Relaxed surfaces of LaZn (Pm-3m)

Miller indices refer to the conventional cell with roughly a = 3.8 Å. A slab's termination, or an adsorbate's site, needn't be the most stable one. Unless it was free, the lattice is the bulk crystal's, which may come from another functional.

A (110) slab (6 La and 6 Zn atoms), relaxed in r2SCAN:
12
Lattice="3.7533 0 0 0 5.3079 0 0 0 28.9098" pbc="T T F"
La 0 0 7.772
Zn 1.877 2.654 8.097
Zn 1.877 0 10.227
La 0 2.654 10.675
La 0 0 12.98
Zn 1.877 2.654 13.324
Zn 1.877 0 15.586
La 0 2.654 15.93
La 0 0 18.235
Zn 1.877 2.654 18.683
Zn 1.877 0 20.813
La 0 2.654 21.138

A (211) slab (20 La and 20 Zn atoms), relaxed in r2SCAN:
40
Lattice="6.5009 0 0 0 10.6158 0 0 0 30.9627" pbc="T T F"
La 0.015 0 7.922
Zn 3.097 0 8.338
La 4.253 2.7 9.397
La 4.253 7.916 9.397
Zn 1.116 2.25 9.533
Zn 1.116 8.365 9.533
La 1.397 5.308 10.54
Zn 5.497 0 10.773
Zn 4.635 5.308 11.139
La 2.25 0 11.324
Zn 3.044 3.153 12.237
Zn 3.044 7.463 12.237
La 6.335 2.653 12.467
La 6.335 7.963 12.467
Zn 1.279 5.308 13.692
La 4.074 0 13.784
Zn 0.682 0 14.097
La 4.344 5.308 14.21
Zn 5.417 2.333 15.481
La 2.167 2.612 15.481
La 2.167 8.004 15.481
Zn 5.417 8.283 15.481
La 6.49 5.308 16.753
Zn 3.652 0 16.865
La 0.26 0 17.179
Zn 3.055 5.308 17.271
La 4.499 2.653 18.495
La 4.499 7.963 18.495
Zn 1.29 3.153 18.726
Zn 1.29 7.463 18.726
La 2.084 0 19.638
Zn 6.199 5.308 19.824
Zn 5.338 0 20.189
La 2.937 5.308 20.422
Zn 3.218 2.25 21.43
Zn 3.218 8.365 21.43
La 0.081 2.7 21.565
La 0.081 7.916 21.565
Zn 1.236 0 22.624
La 4.319 0 23.041

A (321) slab (15 La and 15 Zn atoms), relaxed in r2SCAN:
30
Lattice="6.5009 0 0 2.167 8.108 0 0 0 29.6834" pbc="T T F"
La 2.321 8.068 7.913
Zn 5.425 7.669 8.183
La 6.766 5.021 8.872
Zn 3.593 5.501 8.991
La 3.988 2.311 9.586
Zn 0.755 2.148 9.903
Zn 7.661 7.649 10.696
La 4.488 7.522 11.136
Zn 5.344 4.436 11.618
La 2.124 4.71 11.869
La 6.517 1.716 12.811
Zn 3.367 1.866 12.773
La 6.409 6.895 13.832
Zn 3.131 6.95 13.965
Zn 1.083 4.054 14.842
La 4.334 4.054 14.842
Zn 5.537 1.158 15.719
La 2.258 1.212 15.851
Zn 5.3 6.242 16.911
La 2.151 6.392 16.872
La 6.543 3.398 17.814
Zn 3.324 3.672 18.065
La 4.18 0.586 18.547
Zn 1.007 0.459 18.987
Zn 7.913 5.96 19.78
La 4.68 5.797 20.097
Zn 5.075 2.607 20.693
La 1.902 3.087 20.812
Zn 3.243 0.439 21.5
La 6.347 0.04 21.77

A (210) slab (18 La and 18 Zn atoms), relaxed in r2SCAN:
36
Lattice="3.7533 0 0 0 16.7851 0 0 0 30.7466" pbc="T T F"
Zn 1.877 16.09 7.924
La 0 1.827 8.729
La 0 10.524 8.837
Zn 1.877 4.046 9.915
Zn 1.877 12.763 9.861
La 0 6.612 10.244
La 0 15.239 10.295
Zn 1.877 9.15 10.881
Zn 1.877 1.023 11.049
La 0 11.657 12.178
La 0 3.301 12.342
Zn 1.877 5.914 12.71
Zn 1.877 14.244 12.764
La 0 8.446 13.497
La 0 0.043 13.623
Zn 1.877 10.828 14.656
Zn 1.877 2.409 14.787
La 0 5.036 15.373
La 0 13.428 15.373
Zn 1.877 7.662 15.96
Zn 1.877 16.028 16.091
La 0 10.028 17.124
La 0 1.626 17.249
Zn 1.877 4.158 18.037
Zn 1.877 12.612 17.983
La 0 6.77 18.405
La 0 15.199 18.569
Zn 1.877 9.049 19.698
Zn 1.877 0.922 19.865
La 0 3.459 20.502
La 0 11.618 20.452
Zn 1.877 6.025 20.831
Zn 1.877 14.093 20.886
La 0 16.332 21.909
La 0 8.244 22.017
Zn 1.877 10.766 22.823
